Relaxed structures from a DFT study of the Si vacancy at the 90° Shockley partial in Si (Fd-3m)

They can include metastable forms and reference structures, such as a clean host or a free molecule. Learned potentials proposed many of the starting structures, and made any amorphous part.

The defect in the dipole's cell (Si575), relaxed in r2SCAN:
575
Lattice="18.8433 -18.9121 -0.0004 21.0148 18.9121 -0.0003 0 0 15.3992" pbc="T T T"
Si 16.437 -13.005 0.048
Si 23.08 -12.987 0.043
Si 18.656 -12.211 0.038
Si 25.253 -12.15 0.033
Si 11.928 -9.858 0.036
Si 14.166 -9.056 0.002
Si 9.71 -5.791 0.048
Si 26.256 9.058 0.005
Si 28.497 9.853 0.038
Si 21.755 12.211 0.031
Si 17.33 13.015 0.018
Si 23.97 12.999 0.045
Si 21 -16.151 0.1
Si 16.52 -15.367 0.086
Si 7.479 -6.659 0.053
Si 9.7 -3.373 0.067
Si 31.788 -2.825 0.082
Si 5.068 -2.748 0.107
Si 37.833 -0.402 0.132
Si 35.312 2.74 0.097
Si 8.646 2.904 0.126
Si 30.695 3.381 0.105
Si 4.333 3.571 0.1
Si 30.706 5.795 0.066
Si 32.938 6.652 0.058
Si 17.224 15.365 0.073
Si 23.871 15.359 0.086
Si 19.401 16.168 0.075
Si 2.471 0.403 0.187
Si 35.505 0.371 0.15
Si 4.732 -0.392 0.258
Si 9.091 0.624 0.531
Si 31.25 -0.592 0.649
Si 11.364 0.633 1.421
Si 29.011 -0.622 1.53
Si 15.751 -0.394 1.69
Si 24.672 0.413 1.732
Si 26.366 -5.93 1.843
Si 26.425 -3.596 1.814
Si 13.154 -3.474 1.824
Si 19.912 -3.539 1.827
Si 28.631 -2.912 1.796
Si 15.456 -2.741 1.819
Si 22.151 -2.734 1.817
Si 22.416 -0.383 1.771
Si 18.016 0.396 1.754
Si 18.285 2.747 1.813
Si 24.963 2.758 1.843
Si 11.775 2.917 1.78
Si 20.523 3.548 1.831
Si 13.99 3.605 1.797
Si 14.049 5.946 1.831
Si 16.251 6.726 1.845
Si 15.293 -9.843 1.931
Si 21.942 -9.847 1.916
Si 28.521 -9.79 1.859
Si 17.526 -9.057 1.918
Si 24.138 -9.04 1.905
Si 30.742 -6.78 1.85
Si 17.564 -6.693 1.875
Si 24.162 -6.697 1.866
Si 32.916 -5.962 1.931
Si 13.088 -5.857 1.881
Si 19.798 -5.899 1.865
Si 27.255 3.502 1.867
Si 20.631 5.906 1.864
Si 27.329 5.876 1.903
Si 22.864 6.699 1.88
Si 9.683 6.806 1.856
Si 16.268 9.078 1.867
Si 22.9 9.062 1.915
Si 11.904 9.817 1.856
Si 25.131 9.848 1.933
Si 18.474 9.857 1.901
Si 18.434 12.211 1.936
Si 17.67 -16.15 2.015
Si 19.872 -15.356 2.013
Si 13.085 -13.02 1.988
Si 19.774 -13 1.969
Si 15.312 -12.214 1.97
Si 21.973 -12.202 1.961
Si 10.815 -9.031 1.964
Si 10.83 -6.624 1.963
Si 6.324 -5.891 1.984
Si 32.864 -3.631 1.983
Si 6.25 -3.516 2.018
Si 34.992 -2.754 2.021
Si 8.47 -2.649 2.028
Si 5.434 2.771 2.035
Si 34.167 3.521 2.025
Si 7.563 3.665 2.038
Si 7.505 5.998 1.965
Si 29.59 6.63 1.98
Si 29.609 9.033 1.97
Si 25.11 12.219 1.965
Si 20.633 13.007 1.953
Si 20.525 15.364 1.994
Si 22.724 16.154 2.01
Si 1.365 -0.403 2.081
Si 38.946 0.397 2.058
Si 31.945 2.668 2.059
Si 34.593 -0.412 2.187
Si 5.804 0.424 2.204
Si 8.086 -0.309 2.389
Si 32.332 0.343 2.445
Si 12.379 -0.301 3.42
Si 28.027 0.319 3.498
Si 25.743 -0.395 3.633
Si 14.677 0.41 3.593
Si 29.648 -3.748 3.735
Si 18.822 -2.75 3.749
Si 25.424 -2.74 3.731
Si 12.03 -2.646 3.741
Si 19.087 -0.397 3.692
Si 21.342 0.41 3.702
Si 14.996 2.757 3.716
Si 17.218 3.548 3.739
Si 10.77 3.761 3.732
Si 18.636 -9.845 3.849
Si 25.222 -9.824 3.835
Si 20.851 -9.05 3.838
Si 27.42 -9.048 3.788
Si 14.202 -6.671 3.811
Si 20.886 -6.69 3.797
Si 27.425 -6.729 3.771
Si 29.645 -6.051 3.765
Si 16.457 -5.903 3.797
Si 23.1 -5.886 3.787
Si 16.559 -3.539 3.75
Si 23.204 -3.53 3.752
Si 28.389 2.662 3.773
Si 21.605 2.761 3.757
Si 23.863 3.553 3.771
Si 17.318 5.909 3.77
Si 23.967 5.915 3.806
Si 10.776 6.067 3.768
Si 12.996 6.744 3.765
Si 19.538 6.697 3.791
Si 26.22 6.686 3.828
Si 13.001 9.063 3.781
Si 19.57 9.054 3.821
Si 15.199 9.836 3.812
Si 21.785 9.85 3.84
Si 15.174 12.167 3.844
Si 20.993 -16.154 3.946
Si 16.546 -15.353 3.942
Si 16.45 -12.994 3.9
Si 23.075 -12.993 3.893
Si 18.665 -12.205 3.891
Si 25.249 -12.158 3.884
Si 11.93 -9.855 3.89
Si 14.169 -9.053 3.854
Si 7.479 -6.66 3.908
Si 9.709 -5.791 3.901
Si 9.699 -3.372 3.919
Si 31.775 -2.876 3.923
Si 4.328 3.566 3.948
Si 30.714 5.792 3.918
Si 32.946 6.657 3.912
Si 26.253 9.063 3.859
Si 28.497 9.85 3.898
Si 21.754 12.211 3.872
Si 17.347 12.996 3.872
Si 23.969 13 3.89
Si 17.254 15.347 3.925
Si 23.872 15.36 3.927
Si 19.426 16.16 3.935
Si 5.068 -2.747 3.95
Si 37.941 -0.397 4.024
Si 2.456 0.399 4.016
Si 35.349 2.755 3.959
Si 8.643 2.9 3.976
Si 30.72 3.379 3.954
Si 4.722 -0.392 4.094
Si 35.689 0.4 4.074
Si 31.329 -0.611 4.413
Si 9.087 0.621 4.382
Si 29.07 -0.615 5.33
Si 11.359 0.631 5.273
Si 15.755 -0.393 5.546
Si 28.651 -2.902 5.639
Si 22.421 -0.384 5.623
Si 18.021 0.399 5.615
Si 24.68 0.409 5.581
Si 11.773 2.915 5.632
Si 28.518 -9.797 5.71
Si 30.739 -6.788 5.698
Si 17.562 -6.694 5.728
Si 24.166 -6.693 5.716
Si 13.089 -5.859 5.733
Si 19.796 -5.9 5.72
Si 26.371 -5.923 5.692
Si 26.436 -3.585 5.659
Si 13.155 -3.475 5.676
Si 19.905 -3.54 5.681
Si 15.458 -2.741 5.671
Si 22.141 -2.734 5.674
Si 18.283 2.752 5.665
Si 24.971 2.754 5.688
Si 20.521 3.55 5.686
Si 27.27 3.49 5.7
Si 13.988 3.602 5.651
Si 14.049 5.942 5.689
Si 20.627 5.909 5.717
Si 27.335 5.866 5.746
Si 16.257 6.707 5.706
Si 22.86 6.701 5.734
Si 9.681 6.8 5.706
Si 16.282 9.05 5.736
Si 11.902 9.809 5.705
Si 13.088 -13.029 5.841
Si 19.78 -12.996 5.822
Si 15.313 -12.218 5.823
Si 21.978 -12.199 5.813
Si 15.293 -9.846 5.784
Si 21.944 -9.845 5.768
Si 17.525 -9.059 5.77
Si 10.815 -9.036 5.819
Si 24.141 -9.037 5.756
Si 10.83 -6.627 5.815
Si 32.924 -5.996 5.773
Si 6.318 -5.884 5.833
Si 32.872 -3.671 5.807
Si 7.501 5.993 5.816
Si 29.601 6.601 5.842
Si 29.613 9.016 5.827
Si 22.895 9.065 5.766
Si 18.483 9.843 5.752
Si 25.127 9.851 5.785
Si 18.455 12.193 5.783
Si 25.104 12.222 5.816
Si 20.648 12.998 5.805
Si 20.554 15.353 5.844
Si 17.686 -16.146 5.874
Si 19.883 -15.352 5.869
Si 6.243 -3.511 5.868
Si 34.999 -2.778 5.855
Si 8.466 -2.647 5.879
Si 1.415 -0.401 5.948
Si 39.027 0.409 5.936
Si 31.958 2.639 5.912
Si 5.428 2.769 5.885
Si 34.175 3.511 5.881
Si 7.559 3.661 5.888
Si 22.744 16.152 5.862
Si 34.64 -0.433 6.019
Si 5.787 0.42 6.052
Si 8.075 -0.309 6.238
Si 32.378 0.307 6.247
Si 12.376 -0.303 7.269
Si 28.065 0.327 7.322
Si 14.671 0.408 7.442
Si 25.778 -0.393 7.473
Si 27.42 -9.047 7.638
Si 20.89 -6.689 7.649
Si 27.425 -6.729 7.619
Si 29.642 -6.055 7.612
Si 16.456 -5.906 7.649
Si 23.106 -5.882 7.639
Si 29.654 -3.755 7.579
Si 16.561 -3.54 7.604
Si 23.212 -3.526 7.6
Si 18.826 -2.749 7.606
Si 25.433 -2.732 7.576
Si 12.028 -2.646 7.591
Si 19.107 -0.397 7.551
Si 21.375 0.405 7.569
Si 28.397 2.66 7.614
Si 14.996 2.753 7.568
Si 21.614 2.759 7.608
Si 17.218 3.545 7.595
Si 23.874 3.545 7.62
Si 10.768 3.765 7.583
Si 17.32 5.903 7.631
Si 10.775 6.071 7.622
Si 19.537 6.699 7.646
Si 12.994 6.753 7.62
Si 12.998 9.077 7.639
Si 23.077 -12.991 7.745
Si 18.664 -12.208 7.743
Si 25.25 -12.157 7.735
Si 11.928 -9.87 7.742
Si 18.637 -9.847 7.701
Si 25.224 -9.823 7.686
Si 14.166 -9.062 7.705
Si 20.853 -9.049 7.69
Si 14.2 -6.676 7.663
Si 9.707 -5.789 7.749
Si 31.797 -2.935 7.735
Si 23.97 5.909 7.656
Si 26.223 6.676 7.674
Si 19.571 9.056 7.68
Si 26.253 9.058 7.706
Si 15.2 9.837 7.666
Si 21.786 9.851 7.696
Si 28.493 9.858 7.739
Si 15.182 12.169 7.696
Si 21.756 12.21 7.732
Si 17.363 12.976 7.711
Si 23.97 13.001 7.747
Si 17.289 15.319 7.743
Si 20.997 -16.153 7.803
Si 16.544 -15.361 7.797
Si 16.449 -13.002 7.753
Si 7.475 -6.654 7.753
Si 9.697 -3.371 7.768
Si 5.067 -2.746 7.808
Si 35.351 2.73 7.813
Si 8.642 2.903 7.827
Si 30.742 3.285 7.843
Si 4.332 3.568 7.802
Si 30.724 5.737 7.785
Si 32.941 6.634 7.765
Si 23.871 15.36 7.789
Si 19.448 16.154 7.773
Si 37.97 -0.404 7.864
Si 2.466 0.401 7.893
Si 35.724 0.382 7.902
Si 4.728 -0.391 7.962
Si 31.381 -0.672 8.199
Si 9.083 0.623 8.23
Si 11.357 0.631 9.121
Si 29.137 -0.588 9.154
Si 15.75 -0.395 9.392
Si 26.383 -5.905 9.54
Si 26.449 -3.569 9.504
Si 13.152 -3.475 9.524
Si 19.918 -3.541 9.534
Si 28.656 -2.857 9.464
Si 15.454 -2.741 9.52
Si 22.162 -2.733 9.531
Si 22.48 -0.387 9.49
Si 18.014 0.397 9.459
Si 24.774 0.396 9.463
Si 18.286 2.748 9.516
Si 24.985 2.749 9.54
Si 11.772 2.914 9.481
Si 13.987 3.601 9.5
Si 20.524 3.55 9.534
Si 14.049 5.942 9.538
Si 15.28 -9.872 9.633
Si 21.95 -9.841 9.62
Si 28.523 -9.78 9.563
Si 17.515 -9.072 9.62
Si 24.147 -9.028 9.607
Si 30.742 -6.752 9.556
Si 17.56 -6.703 9.578
Si 24.178 -6.684 9.568
Si 32.933 -5.988 9.626
Si 13.087 -5.858 9.581
Si 19.797 -5.903 9.57
Si 32.902 -3.662 9.646
Si 27.278 3.479 9.55
Si 20.63 5.909 9.567
Si 27.338 5.86 9.595
Si 16.254 6.714 9.561
Si 22.863 6.7 9.582
Si 9.684 6.813 9.559
Si 16.276 9.061 9.596
Si 22.898 9.063 9.617
Si 11.902 9.837 9.564
Si 25.129 9.848 9.634
Si 18.478 9.85 9.609
Si 18.445 12.202 9.648
Si 17.682 -16.154 9.73
Si 19.88 -15.354 9.722
Si 13.055 -13.098 9.69
Si 19.78 -12.997 9.675
Si 15.288 -12.256 9.672
Si 21.979 -12.196 9.665
Si 10.814 -9.032 9.663
Si 10.829 -6.625 9.662
Si 6.32 -5.886 9.684
Si 6.246 -3.513 9.721
Si 35.058 -2.827 9.673
Si 8.467 -2.647 9.73
Si 5.434 2.774 9.737
Si 34.132 3.406 9.738
Si 7.563 3.668 9.741
Si 7.507 6.002 9.667
Si 29.594 6.625 9.666
Si 29.609 9.031 9.662
Si 25.107 12.22 9.667
Si 20.641 13 9.662
Si 20.537 15.355 9.706
Si 22.732 16.153 9.722
Si 34.727 -0.498 9.836
Si 1.392 -0.401 9.816
Si 38.987 0.397 9.814
Si 31.935 2.398 9.845
Si 5.799 0.425 9.909
Si 8.082 -0.308 10.091
Si 32.431 -0.13 10.169
Si 12.375 -0.302 11.117
Si 28.298 0.301 11.264
Si 14.671 0.408 11.29
Si 29.787 -3.515 11.402
Si 25.477 -2.728 11.441
Si 12.028 -2.646 11.44
Si 31.901 -2.464 11.39
Si 19.098 -0.399 11.387
Si 25.916 -0.402 11.365
Si 21.359 0.407 11.396
Si 14.996 2.754 11.416
Si 17.218 3.545 11.443
Si 10.77 3.764 11.432
Si 18.635 -9.85 11.549
Si 25.254 -9.784 11.535
Si 20.853 -9.047 11.538
Si 27.456 -8.98 11.487
Si 14.201 -6.675 11.509
Si 20.896 -6.686 11.499
Si 27.491 -6.638 11.466
Si 16.455 -5.906 11.496
Si 23.116 -5.876 11.49
Si 29.712 -5.88 11.455
Si 16.559 -3.541 11.45
Si 23.24 -3.519 11.458
Si 18.822 -2.75 11.45
Si 28.408 2.667 11.472
Si 21.615 2.759 11.454
Si 23.876 3.547 11.465
Si 17.32 5.903 11.48
Si 23.971 5.91 11.503
Si 10.777 6.071 11.47
Si 19.537 6.7 11.495
Si 26.225 6.676 11.521
Si 12.995 6.751 11.466
Si 12.999 9.073 11.483
Si 19.571 9.057 11.531
Si 15.191 9.856 11.526
Si 21.786 9.85 11.546
Si 16.531 -15.372 11.647
Si 16.438 -13.012 11.603
Si 23.091 -12.975 11.595
Si 18.656 -12.212 11.592
Si 25.266 -12.128 11.585
Si 11.93 -9.862 11.584
Si 14.166 -9.059 11.551
Si 7.477 -6.658 11.603
Si 9.708 -5.79 11.598
Si 9.698 -3.372 11.618
Si 30.71 3.378 11.627
Si 30.718 5.793 11.592
Si 32.942 6.646 11.601
Si 26.255 9.057 11.555
Si 28.495 9.853 11.588
Si 15.159 12.196 11.566
Si 21.755 12.21 11.583
Si 17.346 12.99 11.582
Si 23.97 12.999 11.597
Si 17.249 15.333 11.633
Si 23.871 15.359 11.639
Si 19.419 16.154 11.641
Si 21.005 -16.146 11.653
Si 5.067 -2.746 11.658
Si 2.47 0.405 11.743
Si 35.335 2.709 11.668
Si 8.644 2.902 11.677
Si 4.34 3.58 11.652
Si 4.731 -0.39 11.81
Si 37.907 -0.409 11.754
Si 35.62 0.35 11.809
Si 9.088 0.623 12.082
Si 11.36 0.632 12.971
Si 15.751 -0.395 13.239
Si 29.342 -0.475 13.255
Si 22.447 -0.386 13.308
Si 18.016 0.396 13.303
Si 24.723 0.399 13.259
Si 11.774 2.915 13.331
Si 13.989 3.602 13.349
Si 28.526 -9.773 13.405
Si 17.559 -6.701 13.426
Si 24.202 -6.662 13.415
Si 30.736 -6.735 13.379
Si 13.088 -5.858 13.429
Si 19.795 -5.904 13.416
Si 26.416 -5.87 13.393
Si 32.872 -5.835 13.431
Si 13.153 -3.476 13.372
Si 19.911 -3.542 13.377
Si 26.537 -3.522 13.364
Si 32.793 -3.442 13.419
Si 28.776 -2.78 13.366
Si 15.455 -2.742 13.368
Si 22.151 -2.734 13.369
Si 18.286 2.747 13.363
Si 24.979 2.748 13.385
Si 20.524 3.549 13.38
Si 27.274 3.482 13.404
Si 14.05 5.943 13.386
Si 20.631 5.908 13.416
Si 27.336 5.862 13.443
Si 16.254 6.715 13.408
Si 22.864 6.7 13.43
Si 9.687 6.819 13.403
Si 16.275 9.062 13.442
Si 11.904 9.85 13.395
Si 13.051 -13.069 13.534
Si 19.782 -12.993 13.52
Si 15.286 -12.244 13.519
Si 21.982 -12.189 13.511
Si 15.28 -9.864 13.481
Si 21.958 -9.831 13.465
Si 17.515 -9.069 13.468
Si 10.815 -9.035 13.51
Si 24.158 -9.012 13.454
Si 10.83 -6.627 13.51
Si 6.321 -5.887 13.533
Si 34.979 -2.739 13.548
Si 7.509 6.005 13.514
Si 29.596 6.617 13.517
Si 29.611 9.025 13.512
Si 22.899 9.063 13.466
Si 25.131 9.848 13.483
Si 18.477 9.853 13.46
Si 18.442 12.205 13.501
Si 25.108 12.219 13.516
Si 20.639 13.001 13.512
Si 17.682 -16.149 13.575
Si 19.881 -15.349 13.568
Si 6.247 -3.513 13.569
Si 8.468 -2.647 13.579
Si 34.323 -0.459 13.649
Si 31.837 2.604 13.586
Si 5.437 2.775 13.586
Si 34.106 3.45 13.567
Si 7.566 3.671 13.588
Si 20.532 15.355 13.556
Si 22.729 16.152 13.57
Si 1.394 -0.402 13.66
Si 38.992 0.403 13.655
Si 5.801 0.425 13.758
Si 8.084 -0.308 13.941
Si 31.736 0.215 13.871
Si 12.377 -0.303 14.966
Si 28.019 0.34 15.079
Si 14.673 0.407 15.139
Si 19.097 -0.398 15.234
Si 25.744 -0.391 15.191
Si 21.358 0.407 15.239
Si 27.426 -9.035 15.336
Si 20.892 -6.69 15.344
Si 27.437 -6.714 15.321
Si 29.656 -6.038 15.316
Si 16.455 -5.904 15.345
Si 23.109 -5.882 15.333
Si 29.68 -3.734 15.302
Si 16.559 -3.539 15.299
Si 23.224 -3.527 15.293
Si 18.823 -2.75 15.297
Si 25.451 -2.735 15.273
Si 12.03 -2.647 15.289
Si 28.369 2.675 15.348
Si 14.997 2.753 15.265
Si 21.611 2.759 15.302
Si 17.219 3.543 15.29
Si 23.871 3.547 15.312
Si 10.772 3.769 15.28
Si 17.321 5.901 15.326
Si 10.778 6.076 15.316
Si 19.538 6.698 15.343
Si 12.996 6.761 15.31
Si 12.996 9.087 15.322
Si 15.179 9.896 15.344
Si 18.635 -9.849 15.396
Si 25.23 -9.815 15.383
Si 20.852 -9.05 15.385
Si 14.2 -6.672 15.359
Si 23.971 5.91 15.351
Si 26.224 6.678 15.371
Si 19.572 9.056 15.379
Si 21.786 9.85 15.394
Si 15.134 12.251 15.359
